Relaxed structures: Fm-3m CaF2(110) on F-43m AlSb(110)

4 cells of CaF2(110) on 3 of AlSb(110), with [1-10] along [1-1-2]; the film is strained by −1.6% and −1.6% in the plane and +1.6% along its normal. The learned potential PET-MAD placed the film on the substrate, for up to three pairs of terminations. DFT then relaxed up to 6 Å on each side of the interface, with the rest of the substrate held and the rest of the film rigid, and the same atoms of each slab alone.

The interface (33 Al, 40 Ca, 80 F and 33 Sb atoms), relaxed in r2SCAN+rVV10:
186
Lattice="4.3594 6.1652 0 -8.7189 6.1652 0 0 0 56" pbc="T T F"
Sb -2.184 1.735 6.76
Sb -6.543 7.9 6.76
Sb -2.184 7.9 6.76
Al -0.007 0.486 7.57
Al -4.366 6.652 7.57
Al -0.007 6.652 7.57
Al -2.177 3.056 9.088
Al -6.537 9.221 9.088
Al -2.177 9.221 9.088
Sb -4.357 4.606 9.227
Sb 0.002 4.606 9.227
Sb -4.357 10.772 9.227
Sb -2.178 1.57 11.341
Sb -6.538 7.736 11.341
Sb -2.178 7.736 11.341
Al -0.001 0.021 11.386
Al -4.36 6.186 11.386
Al -0.001 6.186 11.386
Al -2.18 3.083 13.543
Al 2.18 3.083 13.543
Sb -4.359 4.624 13.543
Sb 0 4.624 13.543
Al -2.18 9.248 13.543
Sb -4.359 10.789 13.543
Al 0 0 15.723
Sb -2.18 1.541 15.723
Al -4.359 6.165 15.723
Al 0 6.165 15.723
Sb -6.539 7.707 15.723
Sb -2.18 7.707 15.723
Al -2.18 3.083 17.903
Al 2.18 3.083 17.903
Sb -4.359 4.624 17.903
Sb 0 4.624 17.903
Al -2.18 9.248 17.903
Sb -4.359 10.789 17.903
Al 0 0 20.082
Sb -2.18 1.541 20.082
Al -4.359 6.165 20.082
Al 0 6.165 20.082
Sb -6.539 7.707 20.082
Sb -2.18 7.707 20.082
Al -2.18 3.083 22.262
Al 2.18 3.083 22.262
Sb -4.359 4.624 22.262
Sb 0 4.624 22.262
Al -2.18 9.248 22.262
Sb -4.359 10.789 22.262
Al -0.015 0.022 24.402
Sb -6.527 7.694 24.422
Sb -2.171 7.717 24.445
Al -0.009 6.141 24.461
Al -4.338 6.154 24.458
Sb 2.16 7.712 24.463
Al 2.145 3.059 26.595
Sb -0.032 4.591 26.645
Al -2.146 9.258 26.623
Sb -4.372 10.75 26.551
Al -2.192 3.015 26.707
Sb -4.323 4.629 26.664
Al -0.029 0.458 28.193
Al -0.048 6.288 28.7
Al -4.285 6.297 28.754
Sb -6.497 7.808 28.844
Sb -2.158 7.951 28.899
Sb -2.224 1.631 29.027
F -4.097 5.34 30.278
F -0.268 5.497 30.256
Ca -4.252 3.142 31.44
Ca -2.072 6.064 31.561
Ca -6.411 9.224 31.736
F -4.183 9.992 31.654
F 0.179 2.245 31.774
F 2.328 5.359 31.76
Ca -8.589 6.144 31.783
F -6.384 6.827 31.825
F -2.313 3.956 31.892
F -1.464 8.043 32.236
F -5.18 4.052 33.337
F -3.295 6.714 33.41
F 1.098 8.31 33.42
Ca -0.99 3.049 33.505
F -0.895 5.466 33.479
Ca -3.1 9.181 33.471
Ca 1.278 6.074 33.635
F -5.302 8.505 33.649
F -0.954 0.739 33.67
F 1.207 3.799 33.662
Ca -5.448 6.223 33.714
F -3.194 11.479 33.688
Ca -4.239 3.042 35.425
F -2.08 3.819 35.431
F -2.056 8.446 35.396
F 0.081 2.3 35.546
F -4.272 5.368 35.55
Ca -2.065 6.127 35.451
F 0.128 6.893 35.536
F 2.29 5.363 35.563
Ca -8.62 6.126 35.57
F -6.455 6.93 35.587
Ca -6.428 9.231 35.557
F -4.219 9.958 35.554
F -0.97 0.731 37.459
F -3.172 2.288 37.459
Ca -0.982 3.05 37.46
F -5.329 3.814 37.459
F 1.21 3.814 37.459
F -7.531 5.37 37.459
F -0.992 5.37 37.459
Ca -5.341 6.133 37.46
Ca 1.198 6.133 37.46
F -3.15 6.896 37.459
F -5.351 8.453 37.459
Ca -3.161 9.216 37.46
F 0.098 2.288 39.407
Ca -4.251 3.05 39.408
F -2.06 3.814 39.407
F -4.262 5.37 39.407
F 2.278 5.37 39.407
Ca -8.611 6.133 39.408
Ca -2.071 6.133 39.408
F -6.419 6.896 39.407
F 0.12 6.896 39.407
F -2.082 8.453 39.407
Ca -6.431 9.216 39.408
F -4.24 9.979 39.407
F -0.97 0.731 41.356
F -3.172 2.288 41.356
Ca -0.982 3.05 41.357
F -5.329 3.814 41.356
F 1.21 3.814 41.356
F -7.531 5.37 41.356
F -0.992 5.37 41.356
Ca -5.341 6.133 41.357
Ca 1.198 6.133 41.357
F -3.15 6.896 41.356
F -5.351 8.453 41.356
Ca -3.161 9.216 41.357
F 0.098 2.288 43.304
Ca -4.251 3.05 43.305
F -2.06 3.814 43.304
F -4.262 5.37 43.304
F 2.278 5.37 43.304
Ca -8.611 6.133 43.305
Ca -2.071 6.133 43.305
F -6.419 6.896 43.304
F 0.12 6.896 43.304
F -2.082 8.453 43.304
Ca -6.431 9.216 43.305
F -4.24 9.979 43.304
Ca -0.979 3.05 45.233
Ca -5.339 6.132 45.233
Ca 1.2 6.132 45.233
Ca -3.159 9.215 45.233
F -0.965 0.728 45.263
F -3.17 2.288 45.262
F -5.324 3.811 45.263
F 1.215 3.811 45.263
F -7.529 5.371 45.262
F -0.99 5.371 45.262
F -3.144 6.893 45.263
F -5.35 8.454 45.262
F 0.106 2.284 47.178
F -2.062 3.817 47.181
F -4.253 5.367 47.178
F 2.286 5.367 47.178
F -6.421 6.899 47.181
F 0.118 6.899 47.181
F -2.073 8.45 47.178
F -4.242 9.982 47.181
Ca -4.248 3.049 47.277
Ca -8.607 6.132 47.277
Ca -2.068 6.132 47.277
Ca -6.428 9.214 47.277
Ca -0.975 3.049 48.988
Ca -5.335 6.132 48.988
Ca 1.205 6.132 48.988
Ca -3.155 9.214 48.988
F -1.01 0.763 49.17
F -3.114 2.251 49.17
F -5.37 3.846 49.17
F 1.169 3.846 49.17
F -7.473 5.334 49.17
F -0.934 5.334 49.17
F -3.19 6.928 49.17
F -5.293 8.416 49.17

The strained slab of Fm-3m CaF2(110) alone (40 Ca and 80 F atoms), relaxed in r2SCAN+rVV10:
120
Lattice="4.3594 6.1652 0 -8.7189 6.1652 0 0 0 30.72" pbc="T T F"
F 0.148 2.232 6.595
F -2.102 3.823 6.595
F -4.211 5.314 6.597
F 2.329 5.313 6.597
F -6.461 6.905 6.596
F 0.077 6.906 6.597
F -2.03 8.396 6.596
F -4.283 9.989 6.596
Ca -4.247 3.028 6.761
Ca -8.606 6.111 6.761
Ca -2.068 6.11 6.761
Ca -6.427 9.192 6.761
Ca -0.978 3.028 8.48
Ca -5.338 6.111 8.482
Ca 1.201 6.111 8.48
Ca -3.158 9.193 8.48
F -0.973 0.712 8.574
F -3.164 2.261 8.575
F -5.332 3.795 8.574
F 1.207 3.795 8.574
F -7.523 5.344 8.575
F -0.984 5.344 8.575
F -3.152 6.878 8.574
F -5.343 8.427 8.575
F 0.099 2.266 10.488
Ca -4.249 3.028 10.519
F -2.058 3.791 10.488
F -4.261 5.348 10.488
F 2.278 5.348 10.488
Ca -8.609 6.111 10.519
Ca -2.07 6.111 10.519
F -6.418 6.874 10.488
F 0.122 6.873 10.488
F -2.081 8.431 10.488
Ca -6.429 9.194 10.519
F -4.238 9.956 10.488
F -0.97 0.709 12.438
F -3.172 2.266 12.438
Ca -0.982 3.029 12.439
F -5.33 3.792 12.438
F 1.21 3.792 12.438
F -7.531 5.349 12.438
F -0.992 5.349 12.438
Ca -5.341 6.111 12.439
Ca 1.198 6.111 12.439
F -3.15 6.874 12.438
F -5.351 8.431 12.438
Ca -3.161 9.194 12.439
F 0.098 2.266 14.387
Ca -4.251 3.029 14.388
F -2.06 3.792 14.387
F -4.262 5.349 14.387
F 2.278 5.349 14.387
Ca -8.611 6.111 14.388
Ca -2.071 6.111 14.388
F -6.419 6.874 14.387
F 0.12 6.874 14.387
F -2.082 8.431 14.387
Ca -6.431 9.194 14.388
F -4.24 9.957 14.387
F -0.97 0.709 16.335
F -3.172 2.266 16.335
Ca -0.982 3.029 16.336
F -5.33 3.792 16.335
F 1.21 3.792 16.335
F -7.531 5.349 16.335
F -0.992 5.349 16.335
Ca -5.341 6.111 16.336
Ca 1.198 6.111 16.336
F -3.15 6.874 16.335
F -5.351 8.431 16.335
Ca -3.161 9.194 16.336
F 0.098 2.266 18.284
Ca -4.251 3.029 18.285
F -2.06 3.792 18.284
F -4.262 5.349 18.284
F 2.278 5.349 18.284
Ca -8.611 6.111 18.285
Ca -2.071 6.111 18.285
F -6.419 6.874 18.284
F 0.12 6.874 18.284
F -2.082 8.431 18.284
Ca -6.431 9.194 18.285
F -4.24 9.957 18.284
F -0.965 0.706 20.242
F -3.17 2.267 20.242
Ca -0.979 3.028 20.212
F -5.324 3.789 20.242
F 1.215 3.789 20.242
F -7.529 5.349 20.242
F -0.99 5.349 20.242
Ca -5.339 6.111 20.212
Ca 1.2 6.111 20.212
F -3.144 6.871 20.242
F -5.35 8.432 20.242
Ca -3.159 9.193 20.212
F 0.106 2.263 22.157
F -2.062 3.795 22.16
F -4.253 5.345 22.157
F 2.286 5.345 22.157
F -6.421 6.877 22.16
F 0.118 6.877 22.16
F -2.073 8.428 22.157
F -4.242 9.96 22.16
Ca -4.248 3.027 22.256
Ca -8.607 6.11 22.256
Ca -2.068 6.11 22.256
Ca -6.428 9.193 22.256
Ca -0.975 3.027 23.968
Ca -5.335 6.11 23.968
Ca 1.205 6.11 23.968
Ca -3.155 9.193 23.968
F -1.01 0.742 24.149
F -3.114 2.229 24.15
F -5.37 3.824 24.149
F 1.169 3.824 24.149
F -7.473 5.312 24.15
F -0.934 5.312 24.15
F -3.19 6.907 24.149
F -5.293 8.395 24.15
